Relaxed point defects in Bi10Mo3O24 (C2)

Each is one defect in a periodic cell, named by the atoms that it adds and removes. Nearby atoms may have rearranged, and its site needn't be the most stable one. Unless it was free, the lattice is the bulk crystal's, which may come from another functional.

One interstitial Fe atom (Bi20FeMo6O48, charge +2, atomic moments summing to 3.9 μB), loosely relaxed in r2SCAN:
75
Lattice="-0.8753 5.6584 8.6854 -0.8753 -5.6584 8.6854 11.8669 2.8292 -0.0284" pbc="T T T"
O 2.524 0.734 0.685
Mo 8.88 2.471 0.692
O 10.072 1.995 1.936
Bi 0.526 -0.017 2.815
O 5.045 1.365 2.803
O 7.426 0.362 3.119
O 2.086 1.519 3.477
O 2.215 -1.341 3.684
Bi 6.872 2.316 3.981
O -0.423 -1.544 4.358
O -0.409 1.221 4.366
Bi 4.169 -0.476 4.695
O 8.785 1.392 5.046
Bi 1.291 2.853 5.04
Bi 1.338 -2.847 5.085
O 8.872 4.315 5.123
O 3.623 3.264 5.507
O 3.577 -2.364 5.675
O 6.017 1.325 5.737
O 6.054 -1.41 5.857
Bi 10.418 2.834 5.868
O 5.975 4.284 6.071
Bi 7.721 -0.09 6.533
Bi 7.747 5.53 6.576
O 0.994 -0.814 6.752
Bi 5.023 -2.94 7.062
O 3.11 0.938 7.101
Bi 4.885 2.617 7.088
O -0.403 1.921 7.221
O -0.481 -3.717 7.296
O 8.449 -2.123 8.033
Mo 2.025 -0.129 8.005
O 8.603 3.653 7.962
Mo 2.225 5.457 7.964
O 9.638 6.698 8.076
O 9.626 1.142 8.205
O 3.18 4.049 8.492
Mo 10.985 5.676 8.622
Mo 10.956 0.06 8.698
O 6.946 1.339 8.695
O 3.166 -1.272 8.796
O 6.945 6.804 8.811
O 0.447 3.914 9.147
O 0.473 -1.811 9.284
O 1.259 0.88 9.309
Mo 8.006 2.64 9.299
O 10.454 -0.93 10.071
O 6.822 3.692 10.105
O 10.482 4.76 10.061
Bi 5.435 -0.193 10.2
Bi 5.224 5.452 10.296
O 6.878 -2.212 10.36
O 3.778 1.206 10.556
O 9.053 2.209 10.69
Bi 2.336 2.931 10.687
Bi 2.472 -3.13 10.764
Fe 2.405 -0.123 10.817
Bi -0.511 0.048 11.433
O 4.183 -1.333 11.656
O 4.126 4.089 11.674
O 6.533 0.626 11.758
O 1.436 -1.317 12.052
O 1.26 1.53 12.056
Bi 8.812 0.006 12.225
Bi 8.867 5.655 12.228
Bi 6.304 2.608 12.842
O -1.294 -1.526 13.001
O 10.543 4.059 13.025
Bi 3.466 -0.459 13.534
O 7.974 1.453 13.754
O 7.977 4.225 13.83
O 5.212 1.445 14.362
Bi 9.62 2.853 14.617
O 0.251 -0.555 15.309
O 2.603 0.824 15.911

One interstitial Fe atom (Bi20FeMo6O48, charge +4, atomic moments summing to 3.8 μB), loosely relaxed in r2SCAN:
75
Lattice="-0.8753 5.6584 8.6854 -0.8753 -5.6584 8.6854 11.8669 2.8292 -0.0284" pbc="T T T"
O 2.534 0.779 0.657
O 9.585 2.328 2.273
Bi 0.523 -0.041 2.845
O 7.528 0.398 3.107
O 4.872 1.61 3.057
O 1.935 1.581 3.383
O 2.223 -1.442 3.62
Bi 7.861 2.531 3.641
O -0.367 -1.55 4.424
O -0.397 1.203 4.416
Fe 5.204 2.808 4.374
Bi 4.158 -0.489 4.749
O 8.906 4.181 5.011
O 8.977 1.389 5.061
Bi 1.265 2.86 5.067
Bi 1.329 -2.825 5.192
O 3.635 -2.485 5.542
O 5.844 1.535 5.505
O 3.629 3.116 5.469
O 5.955 4.124 5.639
O 5.992 -1.383 5.85
Bi 10.562 2.838 5.965
Bi 7.702 -0.14 6.425
Bi 7.622 5.392 6.354
O 1.122 -0.555 6.705
Bi 4.995 -2.996 7.055
O -0.578 -3.71 7.223
O -0.72 2.234 7.218
Bi 4.855 2.744 7.201
O 3.492 0.903 7.36
O 8.452 -1.947 7.796
O 8.449 3.509 7.922
Mo 2.226 -0.162 8.043
Mo 2.247 5.443 7.989
O 9.472 1.03 8.288
O 3.319 4.083 8.514
O 3.143 -1.58 8.581
O 7.09 6.974 8.592
O 9.796 7.215 8.603
Mo 10.8 -0.068 8.691
O 6.736 1.226 8.764
Mo -0.824 3.096 8.754
O 0.712 3.881 9.137
Mo 8.05 -3.011 9.178
Mo 7.783 2.605 9.282
O 0.305 -1.964 9.389
O 1.522 0.708 9.402
O 6.707 -2.03 9.887
O 6.502 3.716 9.896
O 10.278 -1.173 9.969
O 10.659 4.901 10.099
Bi 5.222 -0.183 10.285
Bi 5.226 5.581 10.385
Bi 2.206 -2.906 10.67
O 8.798 2.326 10.714
Bi 2.44 2.798 10.844
Bi -0.31 0.006 11.433
O 4.052 1.327 11.566
O 4.131 4.239 11.664
O 4.061 -1.466 11.809
O 6.567 0.342 11.773
O 1.334 -1.335 12.227
Bi 8.897 0.033 12.185
Bi 9.011 5.531 12.237
O 1.313 1.437 12.25
Bi 6.097 2.325 12.685
O -1.285 -1.507 12.968
O -1.247 1.212 13.063
Bi 3.014 0.018 13.16
O 7.907 1.324 13.754
O 8.043 4.264 13.793
O 5.13 1.315 14.335
Bi 9.591 2.842 14.585
O 0.259 -0.583 15.345
O 2.561 0.834 15.871

One interstitial Fe atom (Bi20FeMo6O48, atomic moments summing to 3.8 μB), loosely relaxed in r2SCAN:
75
Lattice="-0.8753 5.6584 8.6854 -0.8753 -5.6584 8.6854 11.8669 2.8292 -0.0284" pbc="T T T"
Mo 9.044 2.557 0.604
O 2.442 0.839 0.661
O 9.766 2.084 2.174
O 5.07 1.481 2.666
Bi 0.558 -0.044 2.865
O 7.402 0.322 3.109
O 2.066 1.492 3.546
O 2.229 -1.429 3.628
Bi 6.923 2.36 3.816
O 11.386 4.011 4.335
O -0.393 -1.555 4.379
Bi 4.109 -0.429 4.654
O 8.837 1.45 4.926
Bi 1.311 -2.877 5.143
Bi 1.287 2.87 5.139
O 8.837 4.336 5.184
O 6.014 1.468 5.553
O 3.566 3.28 5.606
O 3.552 -2.311 5.679
O 5.97 -1.376 5.74
Bi 10.372 2.826 5.861
O 5.943 4.375 5.977
Bi 7.661 -0.138 6.287
Bi 7.631 5.628 6.558
O 0.981 -0.726 6.871
Bi 4.984 2.715 7.004
Bi 5 -2.891 7.101
O 3.429 0.755 7.137
O -0.367 -3.642 7.187
O -0.559 2.056 7.224
O 8.508 -2.082 7.719
Mo 2.24 -0.248 8.012
O 8.462 3.599 8.009
Mo 2.233 5.496 8.026
O 9.59 1.038 8.281
O 9.564 6.837 8.35
O 3.236 4.134 8.594
O 3.151 -1.642 8.651
Mo 10.95 -0.146 8.689
Mo -0.858 2.986 8.688
O 7.024 1.101 8.926
O 6.774 7.048 8.857
O 0.533 4.013 9.045
Fe 8.433 -0.426 9.07
O 1.635 0.701 9.368
Mo 7.91 2.629 9.377
O 0.255 -2.055 9.673
O 10.235 -1.417 9.8
O 7.033 -1.633 9.963
O 6.585 3.558 10.083
O 10.725 4.855 10.103
Bi 5.204 5.568 10.206
Bi 5.218 -0.189 10.339
O 9.028 2.411 10.72
Bi 2.406 -2.933 10.852
Bi 2.472 2.727 10.851
Bi -0.267 -0.004 11.512
O 4.149 1.47 11.508
O 4.079 4.214 11.619
O 4.128 -1.464 11.741
O 6.523 0.428 11.853
Bi 8.895 5.676 12.142
O 1.307 1.465 12.246
Bi 8.777 -0.001 12.313
O 1.351 -1.381 12.365
Bi 5.939 2.434 12.622
O -1.299 -1.528 13.027
O -1.26 1.22 13.038
Bi 3.231 -0.403 13.404
O 8.039 4.294 13.702
O 7.907 1.443 13.762
O 5.134 1.432 14.388
Bi 9.519 2.869 14.528
O 0.346 -0.531 15.299
O 2.618 0.9 16.014

One interstitial Fe atom (Bi20FeMo6O48, charge +1, atomic moments summing to 3 μB), relaxed in r2SCAN:
75
Lattice="-0.8753 5.6584 8.6854 -0.8753 -5.6584 8.6854 11.8669 2.8292 -0.0284" pbc="T T T"
O 2.419 0.797 0.663
O 9.817 2.212 1.905
Bi 0.565 -0.023 2.825
O 4.838 1.467 2.751
O 7.536 0.564 3.002
O 2.028 1.521 3.474
O 2.206 -1.432 3.635
Bi 7.853 2.751 3.649
Fe 5.365 2.574 4.257
O -0.412 -1.54 4.364
O -0.399 1.193 4.399
Bi 4.122 -0.506 4.776
O 8.893 1.41 5.077
Bi 1.29 2.825 5.117
Bi 1.287 -2.838 5.153
O 8.949 4.256 5.173
O 3.677 3.156 5.488
O 3.569 -2.475 5.586
O 5.863 1.368 5.787
O 5.969 4.215 5.771
O 5.95 -1.406 5.912
Bi 10.569 2.811 5.947
Bi 7.604 -0.034 6.451
Bi 7.63 5.477 6.484
O 1.141 -0.552 6.667
Bi 4.951 -3.014 7.074
O -0.545 -3.676 7.227
Bi 4.927 2.736 7.167
O -0.444 1.961 7.283
O 3.355 0.943 7.443
O 8.598 -2.048 7.81
O 8.485 3.62 8.04
Mo 2.158 5.417 8.031
Mo 2.142 -0.173 8.099
O 9.549 1.121 8.228
O 9.623 6.802 8.173
O 6.929 6.867 8.547
O 3.175 -1.53 8.615
Mo 10.914 0.077 8.65
O 3.136 4.045 8.61
O 6.846 1.26 8.746
Mo 10.979 5.751 8.672
Mo 7.996 -3.124 9.099
O 0.441 -1.731 9.122
O 0.479 3.927 9.2
Mo 7.885 2.589 9.353
O 1.494 0.751 9.478
O 6.715 -2.087 9.854
O 10.536 -0.882 10.082
O 6.657 3.614 10.14
O 10.539 4.798 10.087
Bi 5.164 -0.181 10.285
Bi 5.187 5.598 10.376
Bi 2.257 -2.944 10.711
O 8.951 2.174 10.73
Bi 2.434 2.713 10.882
Bi -0.311 0.005 11.505
O 4.091 1.365 11.519
O 4.029 -1.467 11.672
O 4.152 4.217 11.735
O 6.534 0.317 11.785
Bi 8.898 0.043 12.227
Bi 8.888 5.577 12.224
O 1.314 -1.384 12.31
O 1.251 1.451 12.27
Bi 6.007 2.325 12.65
O -1.294 -1.546 13.04
O 10.544 4.043 13.021
Bi 3.151 -0.32 13.32
O 7.889 1.392 13.724
O 7.943 4.302 13.757
O 5.092 1.336 14.349
Bi 9.461 2.878 14.58
O 0.205 -0.634 15.367
O 2.532 0.76 15.928

One interstitial Fe atom (Bi20FeMo6O48, charge +3, atomic moments summing to 4.8 μB), loosely relaxed in r2SCAN:
75
Lattice="-0.8753 5.6584 8.6854 -0.8753 -5.6584 8.6854 11.8669 2.8292 -0.0284" pbc="T T T"
O 2.56 0.784 0.579
O 10.03 2.099 1.906
Bi 0.536 0.017 2.798
O 5.056 1.509 2.781
O 7.423 0.434 3.076
O 2.118 1.506 3.499
O 2.207 -1.362 3.66
Bi 6.898 2.334 4.011
O -0.435 -1.55 4.329
O -0.427 1.214 4.35
Bi 4.14 -0.47 4.718
O 8.79 1.404 5.026
Bi 1.296 2.889 5.022
Bi 1.299 -2.836 5.076
O 8.927 4.335 5.194
O 3.609 -2.455 5.544
O 3.606 3.286 5.623
O 6.015 1.308 5.715
O 6.029 -1.424 5.871
Bi 10.456 2.805 5.859
O 6.027 4.224 6.166
Bi 7.714 -0.132 6.51
O 1.088 -0.813 6.591
Bi 7.816 5.555 6.642
Bi 4.975 -2.966 7.044
Bi 4.885 2.525 7.146
O -0.623 -3.649 7.164
O 3.265 0.739 7.208
O -0.23 1.801 7.338
Mo 2.206 5.39 7.947
O 8.518 -2.082 8
Mo 2.125 -0.397 7.97
O 8.614 3.665 7.997
O 9.726 6.637 7.956
O 9.637 1.203 8.341
O 3.213 -1.696 8.446
O 3.198 4.015 8.548
Mo 10.969 0.074 8.642
Mo -0.788 2.859 8.63
O 6.939 1.314 8.701
O 6.964 6.907 8.799
O 0.563 -1.833 9.061
O 0.531 3.974 9.086
Mo 7.935 2.668 9.3
Mo 7.964 -3.054 9.374
O 1.631 0.505 9.488
O 6.674 3.715 9.974
O 10.59 -0.898 10.067
O 10.597 4.819 10.069
Bi 5.314 -0.107 10.226
Bi 5.194 5.596 10.25
O 6.816 -2.039 10.288
Bi 2.399 3.059 10.7
Bi 2.445 -3.033 10.773
O 8.893 2.331 10.793
O 3.841 1.369 11.036
Fe 2.341 0.125 11.275
Bi -0.686 -0.032 11.396
O 3.881 -1.207 11.541
O 4.088 4.25 11.611
O 6.466 0.491 11.823
O 1.233 1.485 12.015
O 1.292 -1.315 12.104
Bi 8.782 -0.037 12.239
Bi 8.845 5.663 12.189
Bi 6.223 2.509 12.808
O 10.492 1.286 12.963
O 10.513 4.049 12.967
O 7.913 1.439 13.749
Bi 3.596 -0.429 13.806
O 7.928 4.229 13.754
O 5.197 1.366 14.369
Bi 9.557 2.867 14.582
O 0.22 -0.576 15.294
O 2.646 0.671 15.812
